Relaxed point defects in Bi2P4O13 (C2/c)

Each is one defect in a periodic cell, named by the atoms that it adds and removes. Nearby atoms may have rearranged, and its site needn't be the most stable one. Unless it was free, the lattice is the bulk crystal's, which may come from another functional.

O in place of one P atom (Bi12O79P23, charge -5), loosely relaxed in r2SCAN:
114
Lattice="6.0176 -10.3592 0.0093 6.0176 10.3592 0.0093 -3.7715 0 12.7448" pbc="T T T"
O 5.765 -9.005 0.384
Bi 8.163 -3.428 0.713
Bi 2.062 0.05 0.743
O 5.731 4.787 0.779
O 5.712 -2.146 0.885
Bi 8.151 3.397 0.908
O 4.248 -7.1 1.112
O 8.573 1.13 1.119
O 2.636 -2.284 1.182
O 2.659 4.635 1.184
O 2.717 -4.709 1.264
O 8.67 -1.28 1.316
O 4.253 -0.058 1.287
O 2.684 2.21 1.293
O 4.297 6.857 1.283
O 6.539 -6.893 1.545
P 5.367 -8.052 1.552
P 5.335 -0.984 1.749
P 5.395 5.922 1.681
P 2.027 3.452 1.923
O 6.616 6.891 1.9
P 2.199 -3.484 1.999
O 6.562 -0.021 1.962
P 8.167 -0.029 2.023
O 5.304 -8.718 2.847
O 7.66 -3.589 2.861
O 1.6 -0.141 2.883
O 7.459 3.396 2.958
O 5.129 5.329 3.127
O 4.994 -1.53 3.191
O 2.558 -3.425 3.445
O 8.564 0.129 3.434
O 2.207 3.532 3.403
O 3.603 -6.641 4.231
O 3.735 7.056 4.19
P 8.151 -3.353 4.276
P 8.176 3.539 4.35
P 1.898 -0.023 4.358
O 3.498 0.065 4.45
P 4.873 6.022 4.556
P 4.739 -0.911 4.672
O 7.678 -2.089 4.894
O 5.989 6.96 4.889
O 5.842 -0.004 5.038
O 1.365 1.22 5.037
O 1.44 -1.231 5.14
O 7.458 4.72 5.119
O 7.851 -4.522 5.185
O 7.619 2.345 5.228
O 4.398 -9.667 5.484
O 4.357 -2.093 5.498
O 4.494 4.949 5.496
Bi 2.034 -3.451 5.64
Bi 1.745 3.48 5.616
Bi 8.252 0.164 5.72
O 5.925 -5.963 5.884
O 4.037 -9.159 6.884
Bi 6.208 -4.046 6.889
Bi -0.066 0.086 7.036
Bi 6.343 3.428 6.962
O 3.948 8.826 7.165
O 3.847 -4.724 7.33
O 3.993 2.171 7.269
O 0.791 -4.622 7.557
O 6.862 -1.13 7.63
O 0.705 2.343 7.576
O 0.746 -2.2 7.694
O 2.437 0.153 7.669
O 6.832 1.332 7.7
O 2.396 6.852 7.708
O 2.408 -6.811 7.784
P 3.556 1.012 8.098
P 3.5 7.746 8.085
P 3.498 -5.891 8.192
O 0.966 4.744 8.301
P 0.308 -3.453 8.398
O 4.772 0.04 8.414
P 6.38 0.053 8.391
O 4.729 6.794 8.429
O 4.733 -6.795 8.518
P 0.302 3.411 8.568
O 5.61 -3.371 9.243
O 5.746 3.648 9.217
O -0.496 0.145 9.328
O 3.216 8.436 9.516
O 3.152 -5.285 9.633
O 3.211 1.625 9.568
O 0.726 -3.54 9.85
O 6.789 0.041 9.859
O 0.595 2.972 9.978
P 6.043 -3.442 10.656
P 0.002 0.037 10.724
O 1.599 0.063 10.691
P 6.055 3.517 10.669
O 1.641 6.917 10.704
O 1.641 -6.886 10.807
P 2.851 0.995 10.973
P 2.863 7.866 10.952
P 2.859 -5.929 11.057
O 5.579 2.232 11.318
O 3.968 -6.864 11.424
O 5.676 -4.722 11.411
O -0.368 -1.255 11.43
O 3.92 0.021 11.373
O 3.947 6.919 11.393
O 5.569 -2.283 11.54
O 5.54 4.673 11.513
O -0.496 1.151 11.653
O 2.522 9.008 11.848
Bi 6.136 0.089 11.936
O 2.48 2.09 11.917
O 2.508 -4.795 11.963
Bi 0.073 -3.499 11.977
Bi 0.094 3.401 12.071

O in place of one P atom (Bi12O79P23, charge -2, atomic moments summing to 0.9 μB), loosely relaxed in r2SCAN:
114
Lattice="6.0176 -10.3592 0.0093 6.0176 10.3592 0.0093 -3.7715 0 12.7448" pbc="T T T"
O 5.893 -8.98 0.397
Bi 2.066 0.068 0.728
Bi 8.12 -3.471 0.766
O 5.631 4.762 0.848
O 5.703 -2.163 0.878
Bi 8.209 3.4 0.868
O 4.324 -7.104 1.103
O 2.555 -2.281 1.194
O 8.59 1.132 1.184
O 2.688 -4.703 1.256
O 8.678 -1.286 1.256
O 4.25 -0.08 1.346
O 2.714 2.205 1.273
O 2.549 4.619 1.261
O 4.221 6.847 1.411
P 5.356 -8.138 1.589
P 5.344 -1.005 1.751
P 5.316 5.89 1.764
O 6.55 -7.063 1.937
P 2.143 -3.493 2
P 8.172 -0.072 2.006
O 6.575 -0.046 1.968
P 2.08 3.381 2.028
O 6.561 6.831 1.973
O 5.032 -8.957 2.754
O 7.507 -3.52 2.911
O 1.631 -0.054 2.914
O 7.418 3.352 2.912
O 5.058 -1.577 3.216
O 5.039 5.293 3.216
O 2.519 -3.421 3.45
O 8.555 -0.044 3.454
O 2.472 3.427 3.485
O 3.481 -6.4 4.198
P 8.093 3.571 4.285
P 7.902 -3.517 4.362
P 1.967 -0.051 4.372
O 3.482 6.841 4.382
O 3.569 -0.002 4.466
P 4.811 -0.953 4.664
P 4.721 5.909 4.653
O 5.91 0.013 4.997
O 5.796 6.885 5.04
O 5 -8.113 5.12
O 7.388 -4.723 5.145
O 7.482 -2.287 5.135
O 1.46 -1.25 5.149
O 1.508 1.179 5.148
O 7.272 4.661 5.096
O 7.693 2.326 5.18
Bi 1.938 -3.552 5.578
O 4.497 -2.08 5.586
Bi 8.061 0.153 5.584
O 4.366 4.788 5.569
O 5.689 -7.073 5.655
Bi 1.957 3.416 5.655
O 4.495 -8.971 6.067
Bi 6.356 3.475 7.012
Bi 6.276 -3.431 7.114
Bi 0.306 0.01 7.17
O 3.849 2.15 7.205
O 3.904 9.048 7.23
O 3.913 -4.738 7.258
O 0.735 -4.634 7.586
O 0.823 -2.218 7.647
O 6.894 1.22 7.56
O 0.868 4.676 7.635
O 2.452 -6.806 7.717
O 6.736 -1.209 7.669
O 2.419 6.982 7.693
O 2.466 0.044 7.758
O 0.832 2.231 7.849
P 3.553 -5.884 8.14
P 3.523 1.035 8.137
P 3.514 7.911 8.107
O 4.77 -6.84 8.439
P 0.305 -3.423 8.401
O 4.777 0.12 8.421
P 6.369 0.062 8.4
O 4.726 6.933 8.376
P 0.354 3.521 8.484
O 5.736 3.536 9.208
O 5.694 -3.484 9.297
O -0.375 0.024 9.292
O 3.202 -5.284 9.579
O 3.19 1.651 9.569
O 3.186 8.502 9.554
O 0.706 -3.476 9.846
O 6.818 0.097 9.834
O 0.727 3.631 9.936
O 1.671 -6.874 10.738
P 6.087 -3.41 10.744
P 0.065 0.029 10.73
O 1.661 0.041 10.714
P 6.087 3.505 10.665
O 1.671 6.919 10.76
P 2.881 -5.909 11.013
P 2.879 1.012 11.003
P 2.888 7.891 10.997
O 3.992 -6.829 11.408
O 3.982 0.077 11.377
O 5.624 2.244 11.37
O 3.989 6.951 11.372
O 5.597 -2.185 11.483
O -0.346 -1.214 11.489
O -0.441 1.227 11.522
O 5.575 4.691 11.462
O 5.646 -4.614 11.568
O 2.507 -4.777 11.912
O 2.48 2.117 11.916
O 2.529 9.021 11.898
Bi 0.09 -3.495 12.009
Bi 6.179 0.092 11.976
Bi 0.107 3.474 12.075

O in place of one P atom (Bi12O79P23, charge -4, atomic moments summing to 0.8 μB), loosely relaxed in r2SCAN:
114
Lattice="6.0176 -10.3592 0.0093 6.0176 10.3592 0.0093 -3.7715 0 12.7448" pbc="T T T"
O 5.922 -8.998 0.517
Bi 2.094 0.077 0.7
Bi 8.117 -3.452 0.773
O 5.778 -2.154 0.847
O 5.647 4.749 0.839
Bi 8.283 3.403 0.949
O 4.401 -7.084 1.163
O 2.578 -2.276 1.165
O 8.632 1.129 1.217
O 2.546 4.619 1.22
O 2.733 -4.69 1.274
O 8.718 -1.281 1.274
O 2.773 2.216 1.255
O 4.295 -0.118 1.351
O 4.238 6.837 1.393
P 5.392 -8.142 1.702
P 5.341 5.889 1.744
P 5.41 -1.021 1.761
O 6.581 6.842 1.909
O 6.619 -7.104 2.046
P 2.165 -3.475 1.996
O 6.626 -0.047 1.984
P 2.149 3.387 2.035
P 8.233 -0.074 2.075
O 1.561 -0.037 2.817
O 5.007 -8.918 2.876
O 7.499 -3.547 2.9
O 7.483 3.382 2.967
O 5.147 -1.647 3.195
O 5.087 5.306 3.2
O 2.5 -3.384 3.447
O 8.618 -0.059 3.501
O 2.641 3.473 3.456
O 3.53 -6.296 4.258
P 1.964 -0.054 4.275
O 3.549 -0.124 4.266
O 3.486 6.827 4.325
P 7.902 -3.576 4.355
P 8.147 3.648 4.355
P 4.807 -0.998 4.64
P 4.753 5.947 4.628
O 1.399 -1.235 5.019
O 1.646 1.221 5.011
O 5.791 6.967 4.977
O 7.439 -4.815 5.101
O 5.84 -0.037 5.06
O 7.271 4.728 5.111
O 5.912 -6.983 5.176
O 7.451 -2.388 5.162
O 7.727 2.401 5.243
O 5.255 -8.118 5.364
O 4.423 -2.147 5.526
Bi 1.901 -3.396 5.631
Bi 2.052 3.362 5.624
O 4.434 4.839 5.568
Bi 8.264 0.283 5.837
O 3.846 -9.304 6.97
Bi -0.222 0.328 6.995
Bi 6.336 3.5 6.978
Bi 6.264 -3.421 7.064
O 3.874 8.729 7.078
O 3.968 2.125 7.231
O 3.834 -4.697 7.276
O 0.735 -4.663 7.601
O 0.709 -2.239 7.59
O 6.85 1.203 7.599
O 0.783 4.722 7.608
O 6.791 -1.247 7.739
O 2.421 0.106 7.682
O 0.725 2.294 7.726
O 2.378 -6.773 7.781
O 2.353 6.8 7.795
P 3.483 -5.847 8.15
P 3.523 0.984 8.088
P 3.49 7.728 8.087
O 4.707 -6.797 8.436
P 0.283 -3.439 8.382
O 4.76 0.019 8.413
P 6.344 0.026 8.425
P 0.281 3.563 8.429
O 4.696 6.778 8.448
O -0.425 0.092 9.248
O 5.726 3.549 9.24
O 5.669 -3.438 9.29
O 3.236 1.634 9.548
O 3.196 8.455 9.495
O 3.176 -5.247 9.608
O 0.72 -3.452 9.829
O 6.773 0.108 9.869
O 0.705 3.603 9.874
P 6.072 -3.394 10.729
O 1.657 0.049 10.655
P 0.057 0.055 10.657
P 6.08 3.519 10.688
O 1.668 -6.87 10.77
O 1.66 6.938 10.759
P 2.875 -5.9 11.027
P 2.869 1.023 10.961
P 2.891 7.903 10.957
O 3.991 -6.825 11.399
O -0.348 -1.194 11.42
O 3.955 0.085 11.403
O 5.624 2.268 11.421
O 3.979 6.956 11.366
O 5.647 -4.609 11.541
O 5.586 -2.177 11.495
O -0.411 1.244 11.499
O 5.586 4.711 11.492
O 2.551 9.052 11.84
O 2.51 -4.777 11.944
O 2.457 2.132 11.869
Bi 0.094 -3.455 11.966
Bi 6.137 0.093 11.998
Bi 0.123 3.47 12.023

Bi in place of one O atom (Bi13O77P24, charge +1), loosely relaxed in r2SCAN:
114
Lattice="6.0176 -10.3592 0.0093 6.0176 10.3592 0.0093 -3.7715 0 12.7448" pbc="T T T"
O 5.945 -8.859 0.268
Bi 2.222 0.036 0.621
Bi 8.143 3.492 0.714
Bi 8.132 -3.459 0.778
O 5.801 -2.113 0.849
O 5.725 4.782 0.84
O 8.549 1.195 1.13
O 4.307 -7.049 1.196
O 2.697 -4.662 1.204
O 2.603 -2.223 1.304
O 8.71 -1.236 1.343
O 2.745 2.219 1.272
O 2.496 4.626 1.255
P 5.414 -8.049 1.433
O 4.315 -0.065 1.362
O 4.259 6.839 1.389
P 5.393 -1.017 1.768
P 5.371 5.906 1.758
P 2.18 -3.484 2.026
P 8.163 0.013 1.994
O 6.595 6.872 2.001
O 6.564 -7.132 2.067
O 6.599 -0.04 2.121
P 2.137 3.377 2.056
O 7.564 -3.534 2.92
O 7.608 3.445 2.889
O 1.448 0.226 2.965
Bi 5.075 -9.995 3.187
O 5.079 -1.657 3.192
O 5.071 5.278 3.193
O 8.695 0.214 3.427
O 2.588 -3.535 3.47
O 2.542 3.44 3.502
O 3.586 -7.152 4.318
O 3.547 -0.051 4.258
P 8.015 3.373 4.335
P 7.968 -3.487 4.365
P 1.984 0.011 4.395
O 3.553 6.869 4.396
P 4.755 -1.023 4.616
P 4.777 5.9 4.631
P 4.739 -8.064 4.956
O 1.433 -1.24 5.038
O 5.829 -0.068 5.028
O 5.891 6.829 5.001
O 7.542 -2.227 5.089
O 7.4 2.216 5.115
O 7.669 4.622 5.14
O 5.844 -7.062 5.191
O 7.449 -4.666 5.184
O 1.61 1.189 5.269
O 4.348 -2.121 5.532
O 4.424 4.773 5.546
Bi 2.018 -3.461 5.611
Bi 2.007 3.488 5.678
Bi 7.923 0.031 5.767
O 4.21 -8.872 6.122
Bi 6.25 -3.495 7.145
Bi 6.3 3.527 7.079
O 3.884 -4.758 7.222
Bi 0.245 0.046 7.229
O 3.841 2.151 7.204
O 3.81 9.059 7.221
O 0.742 -4.596 7.583
O 0.788 -2.171 7.628
O 6.717 -1.161 7.6
O 6.827 1.252 7.582
O 0.806 4.699 7.639
O 2.397 -6.805 7.748
O 0.76 2.274 7.743
O 2.366 6.977 7.731
O 2.4 0.071 7.792
P 3.504 -5.877 8.138
P 3.483 1.048 8.137
P 3.47 7.912 8.114
O 4.699 6.946 8.327
O 4.719 -6.841 8.422
P 0.277 -3.386 8.381
O 4.721 0.096 8.414
P 6.3 0.069 8.392
P 0.293 3.523 8.467
O 5.687 3.567 9.223
O 5.716 -3.425 9.302
O -0.394 0.054 9.318
O 3.19 -5.242 9.567
O 3.189 1.686 9.569
O 3.19 8.508 9.566
O 0.662 -3.422 9.832
O 6.773 0.055 9.817
O 0.692 3.571 9.912
O 1.66 -6.839 10.714
P 0.077 0.07 10.744
O 1.657 0.097 10.725
P 6.085 3.524 10.669
P 6.102 -3.384 10.753
O 1.679 6.949 10.807
P 2.875 -5.874 10.998
P 2.895 1.049 11
P 2.908 7.916 11.018
O 3.978 0.075 11.349
O 3.982 -6.8 11.391
O 5.62 2.276 11.395
O 4.011 6.982 11.404
O 5.588 -2.167 11.503
O -0.34 -1.158 11.537
O 5.57 4.701 11.493
O 5.639 -4.592 11.555
O -0.451 1.253 11.553
O 2.493 -4.753 11.911
Bi 6.134 0.048 11.907
O 2.535 2.153 11.933
O 2.568 9.065 11.91
Bi 0.127 -3.493 11.989
Bi 0.08 3.531 12.057

Bi in place of one O atom (Bi13O77P24, charge +3), loosely relaxed in r2SCAN:
114
Lattice="6.0176 -10.3592 0.0093 6.0176 10.3592 0.0093 -3.7715 0 12.7448" pbc="T T T"
Bi 8.144 -3.518 0.709
Bi 2.406 -0.03 0.664
Bi 8.057 3.527 0.724
O 5.854 -2.211 0.841
O 5.786 4.817 0.858
O 2.657 -4.638 1.22
O 8.366 1.241 1.172
O 2.523 4.613 1.199
O 8.919 -1.166 1.291
O 2.858 2.201 1.308
O 4.213 -6.949 1.418
O 2.653 -2.206 1.373
O 4.461 -0.117 1.394
O 4.281 6.86 1.394
O 5.182 -9.307 1.688
O 6.61 -7.212 1.817
P 5.478 -1.149 1.808
P 5.395 5.932 1.769
P 8.236 0.001 2
P 2.19 3.368 2.01
O 6.593 6.942 2.036
P 5.208 -7.814 2.097
P 2.19 -3.472 2.072
O 6.721 -0.289 2.271
O 7.574 -3.54 2.876
O 7.682 3.485 2.924
O 1.278 0.12 2.989
O 5.075 -1.812 3.195
O 5.075 5.295 3.196
Bi 5.073 9.799 3.197
O 8.868 0.122 3.406
O 2.571 -3.538 3.519
O 2.464 3.488 3.471
O 3.426 -0.29 4.121
P 4.939 -7.815 4.297
P 7.957 -3.473 4.322
P 1.912 0.002 4.395
P 7.956 3.368 4.386
O 3.554 6.938 4.357
O 3.536 -7.214 4.577
P 4.67 -1.148 4.582
P 4.753 5.931 4.624
O 4.966 -9.307 4.704
O 5.934 -6.95 4.978
O 7.495 -2.206 5.022
O 5.686 -0.117 4.998
O 5.866 6.861 5
O 1.232 -1.165 5.107
O 7.289 2.202 5.089
O 7.488 -4.638 5.175
O 1.783 1.243 5.222
O 7.626 4.614 5.195
O 4.296 -2.212 5.549
O 4.364 4.815 5.535
Bi 2.002 -3.516 5.685
Bi 7.739 -0.031 5.731
Bi 2.088 3.528 5.671
Bi 6.242 -3.516 7.142
Bi 6.249 3.518 7.141
O 3.812 -4.759 7.215
Bi 0.289 0.016 7.227
O 3.851 2.172 7.221
O 3.778 9.11 7.202
O 6.683 -1.136 7.547
O 0.706 -4.577 7.59
O 6.788 1.258 7.581
O 0.743 2.288 7.647
O 0.795 4.705 7.592
O 2.361 -6.835 7.746
O 0.81 -2.157 7.653
O 2.351 7.029 7.734
O 2.395 0.088 7.779
P 3.466 -5.898 8.122
P 3.48 1.061 8.14
P 3.452 7.969 8.115
O 4.699 -6.862 8.331
O 4.688 7.01 8.327
P 0.257 -3.365 8.4
O 4.697 0.091 8.419
P 6.273 0.072 8.392
P 0.274 3.518 8.399
O 5.729 -3.423 9.29
O -0.373 0.016 9.329
O 5.713 3.545 9.291
O 3.188 -5.293 9.57
O 3.188 1.694 9.57
O 3.187 8.566 9.57
O 0.646 -3.423 9.848
O 6.749 0.017 9.811
O 0.662 3.547 9.847
P 6.117 -3.364 10.738
P 0.102 0.072 10.748
O 1.679 0.091 10.721
P 6.101 3.518 10.739
O 1.676 -6.862 10.807
O 1.686 7.01 10.813
P 2.909 -5.899 11.017
P 2.894 1.061 11
P 2.922 7.97 11.026
O 4.014 -6.835 11.394
O 3.98 0.089 11.363
O 4.023 7.03 11.406
O 5.669 -4.576 11.548
O 5.564 -2.157 11.485
O 5.632 2.289 11.493
O 5.579 4.705 11.546
O -0.308 -1.136 11.593
O -0.414 1.258 11.558
O 2.562 -4.759 11.925
Bi 6.086 0.017 11.913
O 2.522 2.172 11.92
O 2.594 9.111 11.938
Bi 0.132 -3.515 11.996
Bi 0.126 3.519 11.997

Bi in place of one O atom (Bi13O77P24, charge +5), loosely relaxed in r2SCAN:
114
Lattice="6.0176 -10.3592 0.0093 6.0176 10.3592 0.0093 -3.7715 0 12.7448" pbc="T T T"
O 5.907 -8.828 0.605
Bi 8.007 3.406 0.574
Bi 2.19 0.095 0.728
Bi 8.548 -3.497 0.771
O 5.883 4.685 0.854
O 3.051 -4.517 1.13
O 8.445 1.211 1.113
O 5.531 -2.44 1.269
O 2.803 2.262 1.27
O 2.381 -2.125 1.408
O 4.423 -0.125 1.422
O 4.612 6.831 1.431
O 4.428 -6.841 1.462
O 8.967 -1.194 1.509
O 2.678 4.679 1.456
P 5.508 -7.881 1.674
P 5.559 5.74 1.858
P 2.336 -3.465 2.032
P 5.36 -1.105 2.014
P 8.248 0.015 1.992
P 2.326 3.386 2.17
O 6.7 -7.015 2.251
O 6.742 -0.33 2.275
O 6.89 6.46 2.348
Bi 5.069 -4.462 2.351
O 7.419 3.369 2.789
O 5.065 -8.828 2.92
O 1.586 0.265 2.87
O 7.274 -3.637 2.96
O 5.054 5.11 3.217
O 3.133 -3.61 3.356
O 8.804 0.466 3.434
O 5.001 -1.601 3.459
O 2.748 3.314 3.604
P 9.973 1.447 4.006
O 3.419 -7.461 4.111
P 7.826 3.322 4.239
O 3.376 6.637 4.236
P 1.883 0.082 4.326
P 7.811 -3.638 4.398
O 3.479 0.067 4.486
P 4.66 5.792 4.611
P 4.598 -0.953 4.885
O 1.334 -1.187 4.959
O 7.748 4.626 4.993
O 5.719 6.763 5.003
O 7.487 -2.353 5.128
O 7.244 2.211 5.095
O 7.264 -4.832 5.165
O 1.424 1.27 5.188
O 4.355 -9.514 5.273
O 5.735 -0.108 5.336
O 4.304 4.688 5.571
Bi 1.879 -3.383 5.659
O 4.138 -2.096 5.721
Bi 2.29 3.404 5.795
Bi 7.866 -0.204 5.963
Bi 0.247 0.112 7.08
Bi 6.365 3.444 7.096
O 3.81 2.2 7.218
O 3.674 9.066 7.199
O 3.854 -4.699 7.339
Bi 6.133 -3.543 7.277
O 0.775 -2.184 7.401
O 0.727 -4.595 7.471
O 6.901 1.229 7.626
O 0.672 2.346 7.564
O 6.734 -1.173 7.725
O 2.387 0.111 7.709
O 0.784 4.745 7.73
O 2.4 -6.776 7.809
O 2.307 6.96 7.797
P 3.463 1.053 8.136
P 3.412 7.908 8.115
P 3.484 -5.84 8.238
P 0.25 -3.361 8.223
O 4.689 6.978 8.227
O 4.723 0.138 8.38
O 4.697 -6.815 8.491
P 6.295 0.099 8.46
P 0.264 3.514 8.455
O -0.221 0.103 9.272
O 5.792 3.366 9.26
O 5.611 -3.371 9.402
O 3.171 1.657 9.573
O 3.253 8.528 9.572
O 3.177 -5.235 9.687
O 0.709 -3.321 9.65
O 6.733 0.114 9.887
O 0.726 3.403 9.88
P 0.125 0.098 10.725
P 6.127 3.525 10.71
O 1.686 7.003 10.747
P 6.128 -3.347 10.805
O 1.693 -6.841 10.858
O 1.717 0.087 10.87
P 2.966 1.024 11.023
P 2.901 7.978 11.017
P 2.903 -5.873 11.125
O 4.081 0.092 11.362
O 5.56 4.776 11.369
O 4.023 -6.784 11.511
O -0.354 -1.13 11.486
O -0.412 1.278 11.537
O 3.974 7.03 11.476
O 5.712 -4.568 11.64
O 5.657 -2.159 11.647
O 5.652 2.355 11.58
Bi 0.123 -3.384 11.711
O 2.527 9.132 11.886
Bi 6.249 0.082 11.984
O 2.658 2.18 11.952
Bi 0.142 3.41 12.007
O 2.533 -4.767 12.082

Bi in place of one O atom (Bi13O77P24, charge -1), loosely relaxed in r2SCAN:
114
Lattice="6.0176 -10.3592 0.0093 6.0176 10.3592 0.0093 -3.7715 0 12.7448" pbc="T T T"
Bi 2.14 -0.035 0.697
O 5.756 -9.148 0.78
Bi 8.172 -3.46 0.788
Bi 8.102 3.422 0.831
O 5.773 4.817 0.773
O 5.769 -2.201 0.896
O 2.645 -2.327 1.134
O 2.775 2.166 1.182
O 2.638 4.608 1.205
O 4.321 6.88 1.241
O 4.3 -7.087 1.332
O 8.697 -1.257 1.278
O 4.279 -0.136 1.314
O 8.606 1.164 1.294
O 2.706 -4.759 1.364
P 5.406 -8.023 1.71
P 5.405 5.943 1.679
P 5.377 -1.046 1.757
O 6.655 -7.068 1.878
P 2.206 -3.486 2.02
O 6.578 -0.058 2
P 2.225 3.354 1.963
O 6.627 6.898 1.969
P 8.173 -0.067 2.073
O 1.571 -0.135 2.872
O 7.083 3.419 2.854
O 7.76 -3.486 2.997
O 5.164 -8.658 3.147
O 5.037 5.375 3.115
O 5.057 -1.619 3.209
O 2.628 -3.307 3.445
O 2.648 3.357 3.397
O 8.55 -0.079 3.517
O 9.084 2.641 3.865
P 7.696 3.312 4.236
P 1.941 -0.046 4.325
P 8.223 -3.336 4.425
O 3.543 0.008 4.377
O 3.794 7.117 4.408
P 4.502 -7.992 4.502
Bi 5.46 -5.637 4.561
P 4.741 -0.984 4.641
P 4.928 6.009 4.577
O 6.116 6.87 4.844
O 5.849 -0.075 5.044
O 1.435 1.203 5.03
O 7.858 4.622 4.968
O 7.671 -2.114 5.12
O 1.491 -1.215 5.188
O 7.033 2.312 5.18
O 1.85 5.858 5.311
O 4.392 -9.124 5.498
O 4.37 -2.114 5.541
Bi 1.893 3.483 5.509
O 4.592 4.909 5.506
Bi 2.142 -3.466 5.617
Bi 7.959 0.035 5.706
Bi 6.256 -3.579 7.135
Bi 0.266 0.044 7.068
Bi 6.176 3.468 7.168
O 3.842 9.113 7.23
O 4.025 2.188 7.345
O 3.769 -4.619 7.439
O 0.737 -4.56 7.543
O 0.582 2.377 7.47
O 6.798 -1.094 7.593
O 2.371 -6.778 7.737
O 0.86 -2.13 7.667
O 2.399 0.229 7.715
O 6.788 1.329 7.761
O 2.402 7.032 7.783
O 0.857 4.783 7.943
P 3.5 7.969 8.132
P 3.425 -5.838 8.222
P 3.557 1.051 8.177
P 0.324 -3.361 8.376
O 4.713 -0.001 8.422
P 0.251 3.491 8.449
O 4.746 7.025 8.353
O 4.679 -6.761 8.472
P 6.317 0.058 8.452
O -0.323 0.121 9.241
O 5.634 -3.277 9.282
O 5.719 3.601 9.356
O 3.25 1.625 9.636
O 3.228 8.573 9.591
O 3.075 -5.319 9.686
O 0.71 -3.468 9.829
O 6.714 -0.04 9.901
O 0.664 3.174 9.859
P 6.07 -3.397 10.711
P 0.068 0.05 10.686
O 1.663 0.054 10.744
O 1.653 6.98 10.716
P 6.064 3.487 10.806
O 1.64 -6.941 10.922
P 2.891 7.911 10.999
P 2.854 -5.953 11.12
P 2.892 0.993 11.05
O 5.669 -4.688 11.399
O -0.36 -1.217 11.407
O 3.974 6.94 11.369
O 3.981 -6.881 11.45
O 3.955 0.02 11.46
O -0.461 1.197 11.536
O 5.576 2.227 11.494
O 5.556 -2.257 11.587
O 5.555 4.664 11.628
O 2.542 9.018 11.939
O 2.509 -4.827 12.037
Bi 0.098 -3.468 11.97
Bi 6.106 -0.021 12.044
O 2.526 2.109 11.972
Bi 0.116 3.421 12

Bi in place of one O atom (Bi13O77P24, charge -3), loosely relaxed in r2SCAN:
114
Lattice="6.0176 -10.3592 0.0093 6.0176 10.3592 0.0093 -3.7715 0 12.7448" pbc="T T T"
O 5.815 -8.989 0.568
Bi 1.988 0.137 0.707
Bi 8.174 -3.48 0.778
O 5.511 -2.246 0.807
Bi 8.259 3.454 0.753
O 5.684 4.786 0.795
O 4.336 -6.977 1.064
O 2.701 -4.676 1.174
O 8.608 1.178 1.2
O 2.728 2.259 1.192
O 2.516 -2.25 1.268
O 8.636 -1.253 1.325
O 6.452 -0.011 1.343
O 2.72 4.674 1.267
O 4.093 -0.132 1.393
O 4.287 6.882 1.394
P 5.266 -1.009 1.621
P 5.343 -8.001 1.725
O 6.618 -6.846 1.738
P 5.353 5.881 1.743
P 7.954 -0.015 1.894
P 2.175 -3.515 2.008
P 2.127 3.447 1.972
O 6.593 6.796 2.039
O 7.614 -3.518 2.941
O 1.634 0.202 2.9
O 7.669 3.45 2.924
O 5.356 -1.466 3.138
O 5.043 5.228 3.163
O 2.631 -3.589 3.435
O 7.785 0.092 3.357
O 2.48 3.398 3.437
Bi 4.83 10.101 4
O 3.694 -0.042 4.227
P 2.122 -0.033 4.308
O 3.637 -7.114 4.392
P 8 -3.533 4.392
P 8.084 3.383 4.375
O 3.587 6.804 4.423
P 4.892 -1.001 4.612
P 4.823 5.845 4.622
O 1.676 -1.327 4.941
O 5.938 6.793 4.934
P 4.723 -8.194 4.997
O 5.909 -7.209 4.996
O 7.691 4.639 5.146
O 7.45 -4.715 5.163
O 7.624 -2.29 5.177
O 1.754 1.112 5.24
O 7.485 2.227 5.168
O 4.442 -2.234 5.344
O 5.874 -0.13 5.268
O 4.505 4.719 5.536
Bi 2.079 -3.474 5.591
Bi 8.331 -0.021 5.602
Bi 1.94 3.361 5.627
O 4.273 -8.59 6.413
Bi 0.073 0.012 6.933
Bi 6.286 -3.36 7.141
Bi 6.325 3.359 7.095
O 3.869 -4.748 7.239
O 3.943 2.098 7.238
O 3.862 9.041 7.314
O 0.73 -2.211 7.498
O 0.736 -4.636 7.616
O 0.788 4.805 7.632
O 2.457 0.023 7.688
O 0.816 2.383 7.65
O 2.419 -6.812 7.798
O 6.783 -1.205 7.801
O 6.838 1.289 7.804
O 2.395 6.974 7.783
P 3.518 0.959 8.114
P 3.516 -5.871 8.159
P 3.497 7.899 8.194
P 0.305 -3.39 8.356
P 0.34 3.591 8.426
O 4.711 6.927 8.414
O 4.76 -6.779 8.479
O 4.754 0.031 8.489
P 6.345 0.053 8.511
O 5.683 3.565 9.233
O 5.634 -3.407 9.311
O -0.465 0.042 9.306
O 3.147 1.607 9.541
O 3.184 -5.233 9.589
O 3.184 8.503 9.632
O 0.731 -3.324 9.8
O 0.764 3.599 9.872
O 6.772 0.029 9.961
O 1.655 -6.838 10.732
P 0.006 0.039 10.71
O 1.614 0.025 10.737
P 6.075 3.527 10.678
P 6.038 -3.388 10.755
O 1.621 6.938 10.768
P 2.873 -5.876 11.017
P 2.836 1.005 10.979
P 2.841 7.891 11.06
O 3.978 -6.807 11.399
O 3.953 0.1 11.393
O 5.617 2.274 11.404
O 5.61 -4.615 11.543
O -0.411 -1.185 11.517
O -0.461 1.242 11.537
O 5.549 4.713 11.463
O 3.93 6.948 11.455
O 5.551 -2.194 11.553
O 2.503 -4.746 11.919
O 2.445 2.145 11.862
Bi 0.097 -3.412 11.993
Bi 0.128 3.444 12.021
O 2.464 9.014 11.96
Bi 6.146 0.091 12.067
